Relaxed point defects in Sr3Si2As4 (C2/c)

Each is one defect in a periodic cell, named by the atoms that it adds and removes. Nearby atoms may have rearranged, and its site needn't be the most stable one. Unless it was free, the lattice is the bulk crystal's, which may come from another functional.

Sr in place of one As atom (As23Si12Sr19, charge +4, atomic moments summing to 0.5 μB), loosely relaxed in r2SCAN+rVV10:
54
Lattice="0.6408 -8.4112 6.2193 0.6408 8.4112 6.2193 -13.1553 0 6.2245" pbc="T T T"
Sr -1.145 0.591 1.448
As -0.459 1.242 4.467
Sr -7.457 -1.098 4.589
Sr -2.945 -0.971 4.737
As -5.268 1.11 4.713
As -0.627 5.248 4.677
Sr -2.975 3.137 4.781
As -0.676 -3.352 4.966
Si -1.877 -5.442 5.248
Si -1.49 -3.115 7.137
Si -5.954 5.346 7.201
As -2.337 -5.245 7.645
Sr -9.336 0.857 7.648
As -7.126 3.264 7.577
As -7.203 -1.277 7.701
As -11.784 -1.178 7.726
Sr -0.353 1.129 7.709
Sr -4.914 -3.287 7.846
Sr -4.983 0.987 7.814
Sr -0.404 5.239 7.839
As -7.405 -5.194 7.927
As -2.526 -1.143 7.875
As -2.767 7.222 7.921
As -2.773 3.24 8.031
Si -8.514 -3.108 8.278
Si -3.947 5.3 8.439
Si -0.222 -1.944 8.72
Si -7.91 -5.409 10.277
Sr -11.481 -5.253 10.379
Si -3.304 2.976 10.36
As -9.061 -3.313 10.624
As -9.194 1.113 10.728
As -9.214 -7.257 10.818
Sr -11.448 -1.082 10.824
Sr -6.839 -1.013 10.806
As -4.38 5.084 10.786
As -4.549 1.111 10.91
As 0.027 1.136 10.873
Sr -6.826 3.163 10.87
As -9.257 5.192 10.924
As -4.749 -3.333 11.099
Sr -2.394 -1.063 11.051
Si -10.267 3.066 11.132
Si -12.586 3.205 11.36
Si -5.881 -5.422 11.468
Si -9.902 5.416 13.25
As -11.121 3.278 13.481
Sr -8.734 -3.092 13.861
As -6.524 -1.131 13.919
Sr -8.882 0.921 13.872
As -11.345 -1.361 13.958
Sr -4.327 1.066 14.037
Sr -12.213 -4.644 14.484
Sr -10.829 -0.952 17.06

Si in place of one Sr atom (As24Si13Sr17, charge -2), loosely relaxed in r2SCAN+rVV10:
54
Lattice="0.6408 -8.4112 6.2193 0.6408 8.4112 6.2193 -13.1553 0 6.2245" pbc="T T T"
Sr -0.987 1.001 1.554
As -0.867 -3.299 4.34
Sr -2.901 -0.999 4.6
As -5.297 1.155 4.622
Sr -7.567 -1.05 4.666
As -0.618 1.145 4.652
Sr -2.91 3.203 4.666
As -0.47 5.113 4.995
Si -1.923 -5.302 5.133
Si -1.244 -2.911 7.027
Si -5.948 5.382 7.188
As -2.431 -5.038 7.476
As -7.097 3.286 7.568
Sr -4.91 -3.148 7.729
As -2.638 -1.079 7.69
Sr -4.908 0.968 7.74
As -2.495 7.106 7.697
As -7.322 -1.13 7.781
Sr -9.691 1.018 7.842
Sr -0.345 1.185 7.77
Si -0.357 5.049 7.772
As -11.991 -1.298 7.852
As -2.751 3.31 7.928
As -7.389 -5.125 7.982
Si -3.885 5.369 8.327
Si -8.543 -3.031 8.36
Si 0.549 -2.908 8.514
Si -7.958 -5.38 10.321
Si -3.354 3.005 10.253
Si -12.569 3.112 10.42
As -9.076 -3.284 10.71
Sr -2.185 -1.163 10.749
As -4.49 5.115 10.655
As -4.565 1.099 10.849
As -9.194 -7.258 10.928
Sr -11.578 -5.209 10.884
Sr -6.923 -0.966 10.884
As -9.281 1.101 10.921
As -0.076 1.145 10.892
Sr -6.923 3.133 10.885
Sr -11.662 -1.158 11.018
As -4.773 -3.286 11.058
As -9.36 5.113 11.116
Si -5.895 -5.379 11.447
Si -10.496 3.005 11.519
Si -9.968 5.371 13.444
As -11.096 3.309 13.843
Sr -4.154 1.015 13.925
Sr -8.939 -3.149 14.04
As -6.525 -1.128 13.988
Sr -8.94 0.97 14.031
As -11.209 -1.077 14.076
As -11.419 -5.037 14.295
Sr -10.949 -1.002 17.169

Si in place of one Sr atom (As24Si13Sr17, charge +1, atomic moments summing to 0.4 μB), relaxed in r2SCAN+rVV10:
54
Lattice="0.6408 -8.4112 6.2193 0.6408 8.4112 6.2193 -13.1553 0 6.2245" pbc="T T T"
As -0.688 1.116 4.092
As -0.525 5.126 4.473
Sr -3.016 -0.976 4.595
Sr -7.566 -1.116 4.654
As -5.32 1.122 4.666
Sr -3.003 3.151 4.725
As -0.818 -3.293 4.831
Si -1.959 -5.368 5.251
Si -1.345 -2.956 7.151
Si -5.993 5.341 7.207
As -2.343 -5.133 7.64
As -7.143 3.255 7.569
As -11.763 -1.145 7.741
As -2.581 -1.092 7.74
Sr -9.536 1.01 7.748
Sr -0.353 1.134 7.682
Si -0.358 -6.657 7.775
Sr -4.925 -3.175 7.806
As -7.268 -1.181 7.771
Sr -4.972 0.957 7.759
Sr -0.353 5.387 7.76
As -2.748 7.255 7.775
As -7.36 -5.153 7.95
As -2.76 3.274 7.98
Si -8.512 -3.069 8.318
Si 0.635 -2.956 8.368
Si -3.941 5.374 8.355
Si -7.942 -5.41 10.28
Si -3.358 2.97 10.293
Si -12.535 3.057 10.291
As -9.082 -3.318 10.657
As -4.458 5.057 10.716
Sr -11.503 -5.276 10.803
Sr -11.527 -1.101 10.812
As -9.175 -7.293 10.855
Sr -2.315 -1.081 10.918
Sr -6.93 -1.006 10.873
As -9.289 1.094 10.879
As -4.573 1.089 10.863
Sr -6.929 3.122 10.869
As -9.393 5.064 11.033
As -4.781 -3.312 11.088
Si -5.916 -5.407 11.459
As -0.004 1.105 11.501
Si -10.494 2.978 11.458
Si -9.924 5.385 13.39
As -11.096 3.281 13.77
Sr -8.937 -3.183 13.94
As -6.597 -1.183 13.977
As -11.282 -1.095 13.995
Sr -8.889 0.96 13.981
Sr -4.325 1.007 13.993
As -11.527 -5.141 14.119
Sr -10.842 -0.975 17.137

Si in place of one Sr atom (As24Si13Sr17, charge -1, atomic moments summing to 0.4 μB), loosely relaxed in r2SCAN+rVV10:
54
Lattice="0.6408 -8.4112 6.2193 0.6408 8.4112 6.2193 -13.1553 0 6.2245" pbc="T T T"
Sr -0.988 1.014 1.553
As -0.475 5.152 4.541
Sr -2.914 -0.982 4.638
As -0.607 1.158 4.643
Sr -7.566 -1.059 4.665
As -5.29 1.141 4.671
Sr -2.916 3.205 4.733
As -0.858 -3.26 4.789
Si -1.953 -5.339 5.236
Si -1.339 -3.017 7.159
Si -5.935 5.387 7.198
As -2.5 -5.108 7.589
As -7.089 3.291 7.577
As -2.586 -1.114 7.742
As -2.443 7.079 7.739
Sr -4.932 -3.144 7.759
As -12.05 -1.333 7.81
As -7.33 -1.129 7.781
Sr -9.655 1.03 7.782
Sr -4.924 0.959 7.784
Sr -0.346 1.215 7.773
Si -0.351 5.433 7.766
As -7.401 -5.119 7.974
As -2.775 3.267 7.988
Si -8.556 -3.024 8.352
Si 0.645 -3.016 8.386
Si -3.873 5.328 8.354
Si -7.955 -5.385 10.313
Si -3.358 3.006 10.296
Si -12.536 3.071 10.315
As -9.078 -3.289 10.699
As -4.482 5.123 10.678
Sr -11.574 -5.207 10.818
Sr -2.263 -1.096 10.837
As -9.201 -7.27 10.88
Sr -11.584 -1.096 10.931
Sr -6.925 -0.974 10.885
As -9.269 1.109 10.871
As -4.579 1.108 10.899
As -0.087 1.158 10.903
Sr -6.924 3.148 10.885
As -4.771 -3.287 11.071
As -9.367 5.124 11.091
Si -5.895 -5.383 11.458
Si -10.491 3.006 11.473
Si -9.977 5.328 13.415
As -11.072 3.266 13.782
Sr -8.916 -3.144 14.011
As -11.262 -1.113 14.027
As -6.519 -1.129 13.989
Sr -8.924 0.959 13.986
Sr -4.194 1.03 13.988
As -11.349 -5.108 14.181
Sr -10.935 -0.981 17.131

Si in place of one As atom (As23Si13Sr18, charge +3), relaxed in r2SCAN+rVV10:
54
Lattice="0.6408 -8.4112 6.2193 0.6408 8.4112 6.2193 -13.1553 0 6.2245" pbc="T T T"
Sr -0.995 0.66 1.57
As -0.516 5.035 4.227
Sr -3.12 -0.969 4.619
Sr -7.571 -1.106 4.664
As -0.7 0.992 4.724
As -5.342 1.15 4.675
As -0.806 -3.225 4.803
Sr -3.004 3.119 4.838
Si -1.832 -5.359 5.26
Si -1.396 -2.667 7.058
Si -5.975 5.352 7.227
As -7.167 3.289 7.577
As -1.989 -4.969 7.714
As -11.78 -1.198 7.72
As -2.761 -0.977 7.703
As -2.702 7.181 7.732
Sr -4.897 -3.19 7.835
As -7.231 -1.196 7.771
Sr -9.437 0.939 7.754
Sr -5.044 1.021 7.804
Sr -0.372 1.097 7.811
Sr -0.349 5.189 7.794
As -7.32 -5.117 7.978
As -2.78 3.249 8.082
Si 0.597 -2.464 8.215
Si 0.456 -4.748 8.312
Si -8.503 -3.049 8.313
Si -3.939 5.319 8.407
Si -7.938 -5.366 10.302
Si -12.582 2.77 10.389
Si -3.321 3.004 10.42
Sr -11.514 -5.228 10.611
As -9.084 -3.287 10.658
Sr -11.476 -1.103 10.843
Sr -2.362 -1.066 10.842
As -4.467 5.088 10.753
As -9.2 -7.228 10.898
Sr -6.884 -1.007 10.881
As -9.228 1.078 10.851
As -4.557 1.124 10.927
As -0.007 1.138 10.948
Sr -6.904 3.153 10.868
As -9.4 5.077 10.983
As -4.744 -3.306 11.121
Si -10.434 2.96 11.366
Si -5.917 -5.373 11.471
Si -9.898 5.343 13.338
As -11.043 3.252 13.659
Sr -8.923 -3.165 13.926
As -6.579 -1.182 13.993
As -11.062 -0.901 13.953
Sr -8.742 1.037 13.97
Sr -4.327 0.984 14.013
Sr -10.801 -0.936 17.084

Si in place of one As atom (As23Si13Sr18, charge +5), relaxed in r2SCAN+rVV10:
54
Lattice="0.6408 -8.4112 6.2193 0.6408 8.4112 6.2193 -13.1553 0 6.2245" pbc="T T T"
Sr -0.924 0.735 1.476
As -0.697 5.102 4.315
As -0.629 1.137 4.587
As -0.762 -3.359 4.674
Sr -7.514 -1.122 4.677
Sr -3.017 -0.931 4.661
As -5.305 1.11 4.754
Sr -3.069 3.116 4.867
Si -1.514 -3.153 6.797
Si -5.964 5.372 7.276
As -2.32 -5.205 7.623
As -7.11 3.281 7.63
As -11.773 -1.17 7.688
Sr -9.376 0.934 7.726
Sr -0.224 1.26 7.702
Sr -0.369 5.254 7.704
As -7.165 -1.195 7.788
As -2.173 -1.23 7.898
Sr -5.001 1.02 7.859
As -2.678 7.26 7.861
As -7.343 -5.134 7.979
Sr -4.918 -3.226 7.953
As -2.763 3.266 8.063
Si 0.013 -4.515 8.303
Si -8.467 -3.043 8.325
Si 0.078 -2.086 8.431
Si -3.908 5.357 8.454
Si -7.911 -5.389 10.311
Si -12.566 2.989 10.415
Si -3.337 2.981 10.376
Sr -11.452 -5.277 10.569
As -9.068 -3.304 10.661
Sr -11.442 -1.099 10.789
As 0.034 1.044 10.836
As -9.24 1.112 10.826
As -4.359 5.091 10.832
As -9.168 -7.261 10.876
Sr -6.901 -1.002 10.903
As -4.551 1.112 10.943
Sr -6.861 3.165 10.907
Sr -2.42 -1.055 11.047
As -9.314 5.134 10.965
As -4.761 -3.304 11.165
Si -1.197 2.89 11.337
Si -10.351 3.039 11.311
Si -5.903 -5.398 11.524
Si -9.848 5.405 13.316
As -11.034 3.336 13.576
Sr -8.899 -3.211 13.92
As -11.242 -1.06 13.913
As -6.605 -1.181 14.011
Sr -8.808 1.002 13.951
Sr -4.392 0.996 14.081
Sr -10.74 -0.962 17.044

Si in place of one As atom (As23Si13Sr18, charge +2, atomic moments summing to 0.4 μB), relaxed in r2SCAN+rVV10:
54
Lattice="0.6408 -8.4112 6.2193 0.6408 8.4112 6.2193 -13.1553 0 6.2245" pbc="T T T"
Sr -0.975 0.646 1.582
As -0.519 5.179 4.479
Sr -3.057 -0.941 4.635
Sr -7.578 -1.104 4.664
As -0.664 1.092 4.683
As -5.325 1.154 4.686
As -0.811 -3.219 4.808
Sr -2.963 3.151 4.826
Si -1.844 -5.363 5.271
Si -1.324 -2.715 7.103
Si -5.994 5.358 7.234
As -7.169 3.283 7.583
As -1.819 -5.017 7.703
As -2.715 -1.02 7.724
Sr -0.345 5.213 7.746
Sr -4.884 -3.207 7.826
As -11.745 -1.207 7.763
As -7.229 -1.201 7.771
Sr -9.477 0.951 7.753
Sr -5.019 1.015 7.815
Sr -0.354 1.106 7.78
As -2.74 7.202 7.769
As -7.324 -5.136 7.978
As -2.79 3.266 8.099
Si -8.503 -3.062 8.313
Si 0.603 -2.647 8.41
Si -3.958 5.33 8.427
Si -12.682 2.984 10.185
Si -7.94 -5.373 10.304
Si -3.333 3.012 10.432
As -9.095 -3.294 10.649
Sr -11.536 -5.247 10.679
As -9.278 1.118 10.837
As -4.477 5.104 10.771
As -9.184 -7.243 10.879
Sr -11.509 -1.077 10.885
Sr -2.349 -1.082 10.87
Sr -6.93 -0.989 10.879
As -4.574 1.124 10.934
As -0.06 1.118 10.917
Sr -6.934 3.151 10.89
As -9.393 5.099 10.985
As -4.761 -3.297 11.125
Si -10.553 3.001 11.292
Si -5.917 -5.374 11.475
Si -9.896 5.326 13.333
As -11.072 3.256 13.634
Sr -8.969 -3.183 13.943
Si -12.3 -4.928 14.033
As -6.617 -1.182 13.989
As -11.137 -0.977 14.028
Sr -8.831 1.025 13.958
Sr -4.358 0.973 14.02
Sr -10.817 -0.934 17.127

Si in place of one As atom (As23Si13Sr18, charge +4, atomic moments summing to 0.4 μB), relaxed in r2SCAN+rVV10:
54
Lattice="0.6408 -8.4112 6.2193 0.6408 8.4112 6.2193 -13.1553 0 6.2245" pbc="T T T"
Sr -0.912 0.723 1.507
As -0.637 5.125 4.31
Sr -3.03 -0.93 4.648
As -0.672 1.105 4.616
As -0.8 -3.353 4.651
Sr -7.542 -1.125 4.687
As -5.312 1.117 4.741
Sr -3.034 3.128 4.823
Si -1.481 -3.096 6.803
Si -5.966 5.369 7.272
As -2.202 -5.176 7.621
As -7.119 3.283 7.629
As -11.749 -1.168 7.701
Sr -0.211 1.272 7.708
Sr -0.352 5.256 7.664
As -7.144 -1.199 7.796
Sr -9.378 0.927 7.767
Sr -4.98 1.023 7.849
As -2.682 7.246 7.84
Sr -4.882 -3.228 7.93
As -2.222 -1.194 7.884
As -7.322 -5.138 7.995
Si 0.27 -4.531 8.1
As -2.761 3.271 8.058
Si -8.451 -3.046 8.331
Si 0.068 -2.119 8.413
Si -3.911 5.352 8.445
Si -7.92 -5.387 10.324
Si -12.609 2.951 10.278
Si -3.344 2.983 10.375
Sr -11.479 -5.267 10.66
As -9.072 -3.3 10.662
Sr -11.481 -1.094 10.809
As -4.397 5.088 10.812
As -9.174 -7.255 10.911
Sr -6.917 -0.991 10.912
As 0.009 1.043 10.85
As -9.279 1.113 10.866
As -4.561 1.108 10.934
Sr -6.899 3.152 10.92
Sr -2.394 -1.065 11.018
As -9.359 5.104 10.979
As -4.764 -3.301 11.159
Si -1.216 2.897 11.365
Si -10.462 3.024 11.353
Si -5.905 -5.394 11.52
Si -9.836 5.393 13.332
As -11.004 3.336 13.669
Sr -8.926 -3.202 13.937
As -11.249 -1.042 13.923
As -6.608 -1.182 14.018
Sr -8.825 1.011 13.98
Sr -4.372 0.985 14.065
Sr -10.77 -0.974 17.052

As in place of one Sr atom (As25Si12Sr17, charge +1), loosely relaxed in r2SCAN+rVV10:
54
Lattice="0.6408 -8.4112 6.2193 0.6408 8.4112 6.2193 -13.1553 0 6.2245" pbc="T T T"
Sr -0.98 0.951 1.562
As -0.538 5.101 4.512
Sr -7.575 -1.075 4.681
Sr -2.959 -0.938 4.658
As -5.33 1.147 4.699
As -0.632 1.099 4.686
Sr -2.973 3.137 4.75
As -0.802 -3.302 4.83
Si -1.979 -5.384 5.132
Si -1.309 -3.098 7.144
Si -6.001 5.435 7.227
As -2.483 -5.139 7.494
As -7.13 3.34 7.607
Sr -4.924 -3.138 7.827
As -11.803 -1.134 7.78
As -7.233 -1.107 7.799
As -2.366 -1.076 7.812
Sr -4.964 1.039 7.794
Sr -9.53 1.079 7.794
Sr -0.353 5.164 7.775
As -2.682 7.292 7.816
As -7.358 -5.075 8.004
As -2.856 3.34 7.951
As -0.352 0.486 8.051
Si 0.625 -3.098 8.435
Si -8.493 -2.98 8.361
Si -3.951 5.42 8.378
Si -7.954 -5.363 10.33
Si -3.394 3.048 10.252
Si -12.558 2.988 10.363
As -9.089 -3.264 10.7
As -0.113 1.062 10.749
As -4.465 5.147 10.737
Sr -11.512 -5.253 10.798
As -9.183 -7.263 10.891
Sr -11.542 -1.032 10.881
Sr -6.936 -0.94 10.899
As -9.277 1.142 10.925
As -4.575 1.145 10.879
Sr -6.926 3.18 10.914
Sr -2.369 -1.1 10.957
As -4.786 -3.279 11.106
As -9.389 5.124 11.062
Si -5.917 -5.369 11.495
Si -10.508 3.031 11.508
Si -9.896 5.404 13.42
As -11.011 3.33 13.824
Sr -8.922 -3.128 13.989
As -6.618 -1.097 13.998
Sr -8.888 1.047 14.012
Sr -4.325 1.077 14.013
As -11.51 -1.039 14.064
As -11.357 -5.112 14.22
Sr -10.86 -0.978 17.162

As in place of one Sr atom (As25Si12Sr17, charge -1), relaxed in r2SCAN+rVV10:
54
Lattice="0.6408 -8.4112 6.2193 0.6408 8.4112 6.2193 -13.1553 0 6.2245" pbc="T T T"
Sr -0.996 0.959 1.611
As -0.506 5.097 4.475
Sr -2.959 -0.932 4.62
Sr -7.573 -1.061 4.673
As -5.335 1.167 4.666
As -0.663 1.154 4.691
Sr -2.958 3.168 4.723
As -0.813 -3.246 4.847
Si -1.938 -5.333 5.26
Si -1.372 -3.046 7.182
Si -6.003 5.429 7.22
As -2.513 -5.118 7.598
As -7.131 3.32 7.582
As -2.58 -1.124 7.693
Sr -4.936 -3.135 7.791
As -11.801 -1.149 7.779
As -7.256 -1.085 7.797
Sr -4.92 1.009 7.766
Sr -9.568 1.086 7.782
Sr -0.353 5.139 7.769
As -2.704 7.255 7.751
As -7.377 -5.089 7.974
As -2.834 3.327 7.97
Si -8.499 -2.975 8.339
Si 0.656 -3.084 8.387
Si -3.957 5.388 8.37
As -0.269 0.172 8.557
Si -7.965 -5.351 10.305
Si -12.572 2.974 10.307
Si -3.338 3.044 10.289
As -9.097 -3.25 10.673
As -4.477 5.136 10.728
Sr -11.545 -5.227 10.832
Sr -2.238 -1.06 10.818
As -9.191 -7.253 10.874
Sr -11.605 -0.981 10.915
Sr -6.928 -0.938 10.893
As -4.559 1.14 10.865
As -9.27 1.151 10.9
Sr -6.92 3.172 10.881
As -0.061 1.158 11.008
As -9.377 5.14 11.04
As -4.778 -3.259 11.107
Si -5.916 -5.351 11.465
Si -10.521 3.043 11.466
Si -9.894 5.396 13.397
As -11.013 3.341 13.79
Sr -8.937 -3.134 13.996
As -11.341 -1.111 14.028
As -6.612 -1.095 13.995
Sr -8.933 1.032 13.997
Sr -4.291 1.072 13.974
As -11.349 -5.128 14.158
Sr -10.926 -0.962 17.133

As in place of one Sr atom (As25Si12Sr17, charge -3), loosely relaxed in r2SCAN+rVV10:
54
Lattice="0.6408 -8.4112 6.2193 0.6408 8.4112 6.2193 -13.1553 0 6.2245" pbc="T T T"
As -1.279 0.37 2.789
Sr -2.865 3.015 4.448
As -0.522 5.187 4.448
Sr -3.053 -1.036 4.618
Sr -7.56 -1.095 4.661
As -5.338 1.124 4.677
As -0.849 -3.333 4.838
As -0.406 1.294 4.897
Si -1.916 -5.448 5.302
Si -1.41 -2.986 7.168
Si -6.019 5.352 7.188
As -2.51 -5.054 7.572
As -7.178 3.259 7.57
Sr -4.92 -3.129 7.74
As -11.7 -1.118 7.708
As -2.601 -1.062 7.741
As -2.891 7.203 7.65
As -7.268 -1.111 7.798
Sr -4.92 1.008 7.759
Sr -9.595 1.093 7.782
Sr -0.341 1.18 7.869
Sr -0.372 5.538 7.862
As -7.342 -5.143 7.974
As -2.765 3.304 7.975
Si -8.466 -3.04 8.339
Si 0.665 -2.976 8.318
Si -3.981 5.322 8.321
Si -7.959 -5.389 10.296
Si -3.315 2.999 10.323
Si -12.453 3.171 10.292
As -9.091 -3.297 10.67
As -4.523 5.058 10.696
Sr -2.296 -1.091 10.846
Sr -11.682 -1.048 10.794
As -9.179 -7.28 10.865
Sr -6.913 -0.99 10.888
As -9.274 1.133 10.894
As -4.58 1.102 10.864
As -0.074 1.098 10.922
Sr -6.918 3.119 10.869
Sr -11.577 -5.281 10.994
As -9.27 5.148 11.037
As -4.745 -3.343 11.081
Si -5.922 -5.401 11.459
Si -10.439 3.084 11.465
Si -9.842 5.422 13.387
As -11.051 3.372 13.788
Sr -8.947 -3.137 14.009
As -11.256 -1.08 13.976
As -6.575 -1.13 13.981
Sr -8.941 0.993 13.986
Sr -4.224 1.095 13.982
As -11.407 -5.088 14.186
Sr -10.922 -0.932 17.151

As in place of one Sr atom (As25Si12Sr17, charge -2, atomic moments summing to 0.4 μB), loosely relaxed in r2SCAN+rVV10:
54
Lattice="0.6408 -8.4112 6.2193 0.6408 8.4112 6.2193 -13.1553 0 6.2245" pbc="T T T"
As -0.737 0.149 2.588
Sr -2.914 -0.979 4.537
Sr -2.932 3.145 4.546
As -0.527 5.193 4.494
Sr -7.565 -1.076 4.672
As -5.307 1.132 4.662
As -0.5 1.231 4.756
As -0.836 -3.346 4.88
Si -1.929 -5.451 5.312
Si -1.416 -3.014 7.2
Si -6.035 5.366 7.186
As -2.504 -5.103 7.607
As -7.176 3.267 7.558
Sr -4.938 -3.129 7.728
As -11.677 -1.088 7.733
As -2.624 -1.082 7.702
As -2.87 7.248 7.683
As -7.308 -1.118 7.801
Sr -4.939 0.993 7.757
Sr -9.586 1.128 7.798
Sr -0.361 1.15 7.818
Sr -0.37 5.472 7.882
As -7.364 -5.133 7.973
As -2.788 3.316 7.967
Si -3.996 5.361 8.321
Si -8.496 -3.041 8.359
Si 0.65 -2.973 8.355
Si -7.954 -5.395 10.303
Si -3.321 3.025 10.323
Si -12.502 3.166 10.27
As -9.088 -3.307 10.692
As -4.484 5.116 10.687
Sr -2.319 -1.051 10.845
As -9.176 -7.28 10.883
Sr -11.583 -1.104 10.863
Sr -6.928 -0.968 10.889
As -9.28 1.145 10.911
As -4.601 1.14 10.854
As -0.1 1.105 10.877
Sr -6.926 3.164 10.864
Sr -11.581 -5.303 10.991
As -9.328 5.136 11.047
As -4.775 -3.302 11.074
Si -5.905 -5.393 11.45
Si -10.483 3.069 11.456
Si -9.883 5.36 13.409
As -11.093 3.334 13.797
Sr -8.959 -3.134 14.022
As -11.273 -1.079 14.014
As -6.597 -1.128 13.986
Sr -8.943 0.992 14.007
Sr -4.283 1.094 13.971
As -11.433 -5.079 14.184
Sr -10.936 -0.918 17.172

As in place of one Si atom (As25Si11Sr18, charge -1), relaxed in r2SCAN+rVV10:
54
Lattice="0.6408 -8.4112 6.2193 0.6408 8.4112 6.2193 -13.1553 0 6.2245" pbc="T T T"
Sr -0.963 0.957 1.535
As -0.663 1.061 4.609
Sr -7.614 -1.102 4.667
Sr -2.993 -0.978 4.663
As -5.369 1.1 4.698
Sr -2.997 3.098 4.691
As -0.678 4.977 4.847
As -0.851 -3.303 4.863
Si -1.976 -5.397 5.25
Si -1.315 -2.98 7.189
Si -5.946 5.386 7.188
As -2.424 -5.075 7.605
As -7.093 3.307 7.586
As -11.753 -1.107 7.688
Sr -0.317 1.151 7.707
Sr -4.915 -3.143 7.769
As -7.26 -1.124 7.779
As -2.558 -1.108 7.767
Sr -4.925 0.98 7.797
Sr -9.53 1.09 7.767
As -2.688 7.286 7.798
Sr -0.31 5.255 7.859
As -7.348 -5.098 7.973
As -2.774 3.287 8.01
Si -8.502 -3.01 8.334
As 0.821 -2.883 8.407
Si -3.9 5.383 8.356
Si -7.973 -5.399 10.3
Si -3.387 2.995 10.324
Si -12.649 3.028 10.356
As -9.098 -3.301 10.662
As -4.5 5.112 10.69
Sr -11.534 -1.084 10.806
As -9.201 -7.288 10.872
Sr -11.54 -5.27 10.945
Sr -2.288 -1.158 10.895
Sr -6.955 -0.974 10.885
As -9.267 1.146 10.866
As -4.602 1.094 10.9
As -0.114 1.128 10.868
Sr -6.939 3.151 10.887
As -9.418 5.092 11.034
As -4.799 -3.309 11.062
Si -5.932 -5.397 11.469
Si -10.555 2.994 11.459
Si -9.903 5.396 13.378
As -11.14 -0.91 13.788
As -10.991 3.308 13.834
Sr -8.936 -3.135 13.97
As -6.536 -1.137 13.98
Sr -8.84 1.013 13.987
Sr -4.279 1.077 14.001
As -11.325 -5.188 14.202
Sr -11.014 -1.079 17.007

As in place of one Si atom (As49Si23Sr36, charge +1), relaxed in r2SCAN+rVV10:
108
Lattice="-3.317 8.4112 12.4404 -3.317 -8.4112 12.4404 13.7961 8.4112 -0.0052" pbc="T T T"
As 6.068 3.307 1.356
As 10.448 7.285 1.56
Si 9.223 5.392 2.132
Si 0.622 2.973 4.103
As 8.684 5.092 4.458
Sr 1.635 -1.12 4.665
As -0.618 1.104 4.653
As 3.874 1.11 4.67
Sr 6.23 3.128 4.659
Sr 6.228 7.299 4.656
Sr 10.821 7.419 4.655
As 3.767 5.092 4.848
Si 2.664 3.003 5.256
Si -1.366 -3.021 7.18
Si 3.232 5.396 7.183
As 2.103 3.31 7.576
As 11.307 3.303 7.567
Sr 8.851 5.272 7.729
As 11.205 7.286 7.736
As 1.893 -1.125 7.788
Sr 4.251 0.968 7.77
Sr -0.346 1.097 7.782
Sr -0.342 5.281 7.843
As 2.015 7.291 7.758
As 6.493 7.281 7.776
Sr 8.852 9.379 7.763
As 6.396 3.304 7.965
As 10.998 11.717 7.962
Si 0.669 -3.019 8.355
Si 5.271 5.391 8.357
Si 5.852 3.01 10.291
Si 10.457 11.422 10.293
As 0.126 -3.315 10.687
As 4.74 5.097 10.693
As 9.336 13.508 10.686
Sr -2.313 -5.294 10.847
Sr -2.322 -1.099 10.836
Sr 6.87 -1.118 10.875
Sr 2.273 -0.982 10.881
As -0.086 1.109 10.913
As 4.635 1.118 10.868
As 9.121 1.104 10.889
Sr 2.277 3.13 10.885
Sr 2.28 7.302 10.881
Sr -2.316 7.43 10.884
Sr 6.861 7.453 10.856
As 4.516 9.528 10.899
As 9.23 9.528 10.861
Sr 6.873 11.553 10.872
As -0.176 5.094 11.088
As 9.019 5.089 11.068
Si -1.306 3.008 11.477
Si 7.896 2.983 11.452
Si 3.289 11.423 11.465
Si 8.344 5.387 13.309
Si 3.872 -3.018 13.399
Si -0.718 5.398 13.413
As -1.841 3.311 13.805
As 7.36 3.307 13.795
Sr 0.312 -3.152 13.976
As -2.053 -1.091 13.965
As 2.647 -1.126 13.975
Sr 9.482 0.947 13.984
Sr 0.335 1.002 13.998
Sr 4.881 1.089 13.994
Sr 4.876 5.265 14.009
As -1.942 7.295 13.98
As 2.549 7.284 14.005
As 7.27 7.29 13.985
Sr 4.881 9.4 13.993
Sr 0.336 9.489 13.983
Sr 9.485 9.558 13.981
Sr 9.494 13.681 13.987
As -2.162 -5.135 14.193
As 2.445 3.311 14.189
As 7.033 11.72 14.177
As -3.345 -3.008 14.535
Si 1.317 5.396 14.585
Si 1.9 3.011 16.52
Si 6.493 11.417 16.507
As -3.831 -3.339 16.931
As 0.777 5.096 16.911
Sr -1.679 -0.974 17.113
As -4.042 1.107 17.113
As 0.674 1.116 17.089
As 5.15 1.109 17.111
Sr -1.683 3.135 17.109
Sr 7.491 3.119 17.126
Sr 7.496 7.307 17.124
Sr 2.92 7.429 17.102
As 5.271 9.524 17.08
As -4.141 5.089 17.292
As 5.058 5.094 17.294
Si 3.935 3.007 17.689
Si 8.53 11.416 17.677
Si 4.519 5.394 19.626
As 3.396 3.308 20.017
Sr -3.663 0.968 20.214
Sr 0.939 1.108 20.211
Sr 0.935 5.27 20.211
As 3.295 7.288 20.194
As 7.782 7.285 20.228
Sr 5.535 9.507 20.203
As -1.524 3.306 20.406
Si 6.556 5.393 20.797
Si -2.063 3.01 22.734
As -3.281 1.114 23.311
As 1.096 5.096 23.513
